Computed properties of BaBi2S2O4 (C2)

BaBi2S2O4 was built from BaBi2O6 (P-31m; itself a constructed crystal) by replacing 33.3% of the O by S in an ordered pattern.

How was it computed?
We optimised the atoms and lattice with plane-wave HSE06 in our DFT code, keeping the symmetry. We then ran G0W0@HSE06 (VASP) on the result.

Computing times, on virtual CPUs of a shared AMD EPYC server
Method | k-points | One run
HSE06 (our DFT code) | 6×6×5 | 2.4 min on 4 CPUs
HSE06 (VASP) | 3×3×3 | not given
r2SCAN (our DFT code) | 6×6×5 | 2 min on 1 CPU
r2SCAN+D3(BJ) (VASP) | 6×6×5 | not given
TASK (VASP) | 6×6×5 | not given
HISS (our DFT code) | 3×3×3 | 62 s on 1 CPU
G0W0@HSE06 (VASP) | 3×3×2 | not given
evGW@r2SCAN (VASP) | 3×3×2 | not given
One run is the wall time to compute the 9-atom cell from scratch, at fixed geometry with those k-points, plus any analysis of its bands, orbitals and charges, which differs between methods. Semilocal runs correct the energies, forces and stresses of HSE06 (VASP) for a coarse k-mesh, and a single run's time leaves them out.

The G0W0@HSE06 k-mesh misses a band edge, which was reached by a step of 0.14 eV along the r2SCAN bands. Spin-orbit coupling is left out of the properties listed below, though the crystal holds Bi. The formation energy's elemental references include the S8 molecule.

Where are the atoms?
data_BaBi2S2O4
_symmetry_space_group_name_H-M 'C2'
_symmetry_Int_Tables_number 5
_cell_length_a 5.889
_cell_length_b 10.242
_cell_length_c 6.104
_cell_angle_alpha 90
_cell_angle_beta 95.85
_cell_angle_gamma 90
loop_
_atom_site_label
_atom_site_fract_x
_atom_site_fract_y
_atom_site_fract_z
O1 0.29 0.3159 0.3284
S1 0.2157 0.1941 0.7794
O2 0.3551 0.0079 0.3156
Ba1 0 0.941 0
Bi1 0 0.3516 0.5
Bi2 0 0.6717 0.5

What is known of its stability?
At 0 K, PBEsol in our DFT code finds no imaginary vibration at the zone centre. Its HSE06 energy of mixing from BaBi2O6 and BaBi2S6 in the P-31m structure is +4 meV/atom.

What does the calculation predict?
Property | Method and value
Band gap (eV) | HSE06 gives 2.02, G0W0@HSE06 gives 2.53
Formation energy (eV/atom) | HSE06 gives −0.984
Volume per atom (Å³) | HSE06 gives 20.35

In HSE06 the gap is indirect; the conduction edge is mainly Bi s, O p and S p. evGW@r2SCAN tends to overestimate gaps. The self-consistent evGW@r2SCAN in the program VASP gives a band gap of 2.59 eV. Local-orbital PBEsol+D3(BJ) in the program SIESTA disagrees on the band gap, giving 0.53 eV. LDA in the program VASP disagrees on the band gap, giving 0.80 eV.